Relaxed structures: Fm-3m Ir(110) on F-43m BP(110)

4 cells of Ir(110) on 3 of BP(110), with [1-10] along [1-1-2]; the film is strained by +2.3% and +2.3% in the plane and −0.9% along its normal. The learned potential PET-MAD placed the film on the substrate, for up to three pairs of terminations. DFT then relaxed up to 6 Å on each side of the interface, with the rest of the substrate held and the rest of the film rigid, and the same atoms of each slab alone.

The interface (B42Ir36P42), relaxed in r2SCAN+rVV10:
120
Lattice="3.201 4.527 0 -6.4021 4.527 0 0 0 48" pbc="T T F"
P 0 1.087 7.359
P -3.201 5.614 7.359
P 0 5.614 7.359
B -1.599 2.029 7.83
B -4.801 6.556 7.83
B -1.599 6.556 7.83
B 0 0.004 9.077
P -4.801 3.427 9.1
P -1.6 3.427 9.1
P 1.601 3.427 9.1
B -3.201 4.531 9.077
B 0 4.531 9.077
P 0.001 1.128 10.698
B -1.599 2.262 10.711
P -3.2 5.655 10.698
P 0.001 5.655 10.698
B -4.801 6.789 10.711
B -1.6 6.789 10.711
B 0 0 12.304
P -4.802 3.395 12.304
P -1.601 3.395 12.304
P 1.601 3.395 12.304
B -3.201 4.527 12.304
B 0 4.527 12.304
P 0 1.132 13.905
B -1.6 2.264 13.905
B 1.6 2.263 13.905
P -3.201 5.659 13.905
P 0 5.659 13.905
B -1.601 6.79 13.905
B 0 0 15.505
P -4.802 3.395 15.505
P -1.601 3.395 15.505
P 1.601 3.395 15.505
B -3.201 4.527 15.505
B 0 4.527 15.505
P 0 1.132 17.106
B -1.6 2.264 17.106
B 1.6 2.263 17.106
P -3.201 5.659 17.106
P 0 5.659 17.106
B -1.601 6.79 17.106
B 0 0 18.706
P -4.802 3.395 18.706
P -1.601 3.395 18.706
P 1.601 3.395 18.706
B -3.201 4.527 18.706
B 0 4.527 18.706
P 0 1.132 20.307
B -1.6 2.264 20.307
B 1.6 2.263 20.307
P -3.201 5.659 20.307
P 0 5.659 20.307
B -1.601 6.79 20.307
B 0 0 21.907
P -4.802 3.395 21.907
P -1.601 3.395 21.907
P 1.601 3.395 21.907
B -3.201 4.527 21.907
B 0 4.527 21.907
P -0.015 1.139 23.496
B -1.62 2.261 23.52
B 1.587 2.264 23.495
P -3.204 5.667 23.514
P -0.02 5.651 23.525
B -1.606 6.799 23.507
P -4.812 3.427 25.093
P -1.637 3.371 25.148
P 1.579 3.408 25.078
B -3.205 4.523 25.114
B -0.046 4.517 25.143
B 3.182 4.534 25.081
B 1.578 2.232 26.638
P -0.02 1.136 26.671
B -1.673 2.204 26.739
P -3.188 5.704 26.686
B -1.613 6.866 26.685
P -0.084 5.637 26.778
P 1.587 3.503 28.05
B -0.067 0.113 28.297
B -0.14 4.394 28.299
P -1.866 7.794 28.402
P -1.49 3.005 28.523
B -2.99 5.169 28.531
Ir -3.399 3.751 29.893
Ir -0.452 1.499 30.009
Ir -2.015 6.152 30.007
Ir 1.058 3.822 30.167
Ir -4.433 6.072 31.35
Ir 0.412 6.057 31.39
Ir -2.856 8.327 31.379
Ir -1.199 3.781 31.464
Ir -0.405 1.511 32.698
Ir -3.618 3.81 32.654
Ir 1.201 3.789 32.742
Ir -2.023 6.057 32.69
Ir -4.411 6.057 34.044
Ir -2.804 8.322 34.049
Ir -1.226 3.801 34.071
Ir 0.373 6.058 34.051
Ir -0.416 1.531 35.4
Ir -3.617 3.795 35.4
Ir 1.185 3.795 35.4
Ir -2.016 6.058 35.4
Ir -1.216 3.792 36.714
Ir -4.417 6.056 36.714
Ir 0.384 6.056 36.714
Ir -2.817 8.319 36.714
Ir -0.414 1.53 38.074
Ir -3.615 3.793 38.074
Ir 1.187 3.793 38.074
Ir -2.014 6.057 38.074
Ir -1.212 3.792 39.482
Ir -4.413 6.056 39.482
Ir 0.388 6.056 39.482
Ir -2.813 8.319 39.482
Ir -0.411 1.527 40.629
Ir -3.612 3.79 40.629
Ir 1.189 3.79 40.629
Ir -2.012 6.054 40.629

The strained slab of Fm-3m Ir(110) alone (Ir36), relaxed in r2SCAN+rVV10:
36
Lattice="3.201 4.527 0 -6.4021 4.527 0 0 0 24" pbc="T T F"
Ir -0.627 1.618 6.796
Ir -3.828 3.881 6.796
Ir 0.973 3.881 6.796
Ir -2.228 6.145 6.796
Ir -1.428 3.881 7.934
Ir -4.629 6.144 7.934
Ir 0.173 6.144 7.934
Ir -3.028 8.408 7.934
Ir -0.627 1.617 9.35
Ir -3.829 3.881 9.35
Ir 0.973 3.881 9.35
Ir -2.228 6.144 9.35
Ir -1.427 3.881 10.669
Ir -4.628 6.144 10.669
Ir 0.173 6.144 10.669
Ir -3.028 8.408 10.669
Ir -0.627 1.618 12.005
Ir -3.828 3.881 12.005
Ir 0.973 3.881 12.005
Ir -2.228 6.145 12.005
Ir -1.428 3.879 13.318
Ir -4.629 6.143 13.318
Ir 0.173 6.143 13.318
Ir -3.028 8.406 13.318
Ir -0.625 1.617 14.678
Ir -3.826 3.88 14.678
Ir 0.975 3.88 14.678
Ir -2.226 6.144 14.678
Ir -1.424 3.879 16.087
Ir -4.625 6.143 16.087
Ir 0.176 6.143 16.087
Ir -3.025 8.406 16.087
Ir -0.623 1.614 17.233
Ir -3.824 3.877 17.233
Ir 0.978 3.877 17.233
Ir -2.223 6.141 17.233
